Relaxed structures: P6/mmm LaGa2(10-12) on Im-3m W(100)

1 cell of LaGa2(10-12) on 4 of W(100), with [1-210] along [01-1]; the film is strained by +4.3% and +3.2% in the plane and −2.9% along its normal. The learned potential PET-MAD placed the film on the substrate, for up to three pairs of terminations. DFT then relaxed up to 6 Å on each side of the interface, with the rest of the substrate held and the rest of the film rigid, and the same atoms of each slab alone.

The interface (14 Ga, 7 La and 32 W atoms), relaxed in r2SCAN+rVV10:
53
Lattice="3.1589 3.1589 0 -6.3177 6.3177 0 0 0 38.4" pbc="T T F"
W -1.573 1.579 7.364
W -4.732 4.738 7.364
W -1.573 4.738 7.364
W -4.732 7.897 7.364
W -3.156 3.159 8.759
W 0.002 3.159 8.759
W -6.315 6.318 8.759
W -3.156 6.318 8.759
W -1.579 1.58 10.409
W 1.58 1.579 10.409
W -4.738 4.738 10.409
W -1.579 4.738 10.409
W 0 0 11.953
W -3.159 3.159 11.953
W 0 3.159 11.953
W -3.159 6.318 11.953
W -1.579 1.579 13.563
W -4.738 4.738 13.567
W -1.579 4.738 13.558
W -4.737 7.896 13.566
W -3.159 3.159 15.098
W 0.004 3.155 15.104
W -6.314 6.314 15.119
W -3.164 6.322 15.112
W -1.571 1.571 16.738
W -4.744 4.744 16.744
W -1.584 4.743 16.697
W -4.737 7.896 16.745
W -3.143 3.143 18.182
W -0.008 3.167 18.188
W -3.179 6.338 18.243
W -6.302 6.302 18.27
Ga -1.542 4.701 19.645
Ga -4.606 4.606 19.741
Ga 1.471 1.688 19.778
La -1.758 1.759 20.653
Ga -5.986 5.985 21.218
La -2.982 6.14 22.139
Ga -0.707 3.865 22.85
Ga -3.045 3.045 23.575
La 2.438 3.877 24.099
Ga -4.605 4.605 24.747
Ga -3.799 6.958 25.365
La -1.414 4.573 25.983
Ga 0.939 2.214 26.601
Ga 1.76 4.55 27.269
La -5.373 5.372 27.692
Ga 0.168 6.142 28.456
Ga -2.228 5.378 29.071
La 0.132 3.02 29.663
Ga -3.881 7.033 30.383
Ga 3.061 3.252 30.53
La -0.904 7.212 31.138

The strained slab of P6/mmm LaGa2(10-12) alone (14 Ga and 7 La atoms), relaxed in r2SCAN+rVV10:
21
Lattice="3.1589 3.1589 0 -6.3177 6.3177 0 0 0 25.6" pbc="T T F"
Ga -1.879 5.033 7.046
La 1.043 5.269 7.643
Ga -1.164 7.476 7.588
Ga -2.929 9.241 8.522
Ga 0.978 2.175 9.113
La -3.131 6.286 9.66
Ga -0.758 3.911 9.924
Ga 0.15 6.163 10.861
La 2.428 3.884 11.419
Ga -1.46 7.773 12.073
Ga -3.813 6.968 12.691
La -1.428 4.583 13.31
Ga 0.925 2.224 13.928
Ga 1.747 4.56 14.596
La -2.228 8.541 15.019
Ga 0.154 6.152 15.783
Ga -2.242 5.388 16.398
La 0.118 3.03 16.99
Ga -3.895 7.043 17.71
Ga 3.047 3.262 17.856
La -0.918 7.222 18.464

The interface (14 Ga, 7 La and 32 W atoms), relaxed in r2SCAN+rVV10:
53
Lattice="3.1589 3.1589 0 -6.3177 6.3177 0 0 0 38.4" pbc="T T F"
W -1.573 1.579 7.374
W -4.732 4.738 7.374
W -1.573 4.738 7.374
W -4.732 7.897 7.374
W -3.156 3.159 8.769
W 0.002 3.159 8.769
W -6.315 6.318 8.769
W -3.156 6.318 8.769
W -1.579 1.58 10.419
W 1.58 1.579 10.419
W -4.738 4.738 10.419
W -1.579 4.738 10.419
W 0 0 11.963
W -3.159 3.159 11.963
W 0 3.159 11.963
W -3.159 6.318 11.963
W -1.581 1.581 13.575
W 1.577 1.581 13.564
W -4.739 4.739 13.573
W -1.581 4.739 13.578
W -0.008 0.008 15.104
W -3.165 3.165 15.135
W -0.005 3.163 15.113
W -3.159 6.318 15.126
W -1.591 1.591 16.748
W 1.575 1.583 16.726
W -1.584 7.901 16.726
W -1.583 4.742 16.753
W -0.015 3.173 18.207
W -3.156 9.473 18.186
W -3.148 6.305 18.277
W -0.045 6.361 18.277
Ga -1.524 4.682 19.71
Ga -1.593 7.91 19.841
La 1.523 1.634 20.164
La 1.417 4.899 20.879
Ga -2.434 8.748 22.14
La -2.496 5.652 22.654
Ga -4.704 7.859 23.123
Ga -0.234 3.391 23.468
Ga 0.575 5.741 24.207
La 2.908 3.406 24.893
Ga -1.025 7.338 25.512
Ga -3.378 6.533 26.13
La -0.987 4.147 26.707
Ga 1.331 1.819 27.358
Ga 2.207 4.102 28.224
La -1.751 8.066 28.5
Ga 0.472 5.836 29.075
Ga -1.963 5.112 29.573
La 0.418 2.732 30.434
Ga -3.721 6.872 30.55
Ga -3.006 9.317 31.063

The strained slab of P6/mmm LaGa2(10-12) alone (14 Ga and 7 La atoms), relaxed in r2SCAN+rVV10:
21
Lattice="3.1589 3.1589 0 -6.3177 6.3177 0 0 0 25.6" pbc="T T F"
La -4.141 7.287 6.923
Ga -1.79 4.937 7.607
Ga -1.16 7.466 7.752
La 1.179 5.129 8.518
Ga -2.811 9.117 9.035
Ga 1.187 1.959 9.811
La -2.795 5.942 10.473
Ga -0.469 3.618 10.855
Ga 0.441 5.866 11.698
La 2.791 3.514 12.293
Ga -1.142 7.447 12.912
Ga -3.495 6.641 13.53
La -1.104 4.255 14.107
Ga 1.214 1.928 14.758
Ga 2.091 4.211 15.624
La -1.867 8.174 15.899
Ga 0.355 5.945 16.475
Ga -2.08 5.22 16.973
La 0.301 2.84 17.834
Ga -3.837 6.981 17.95
Ga -3.123 9.426 18.463
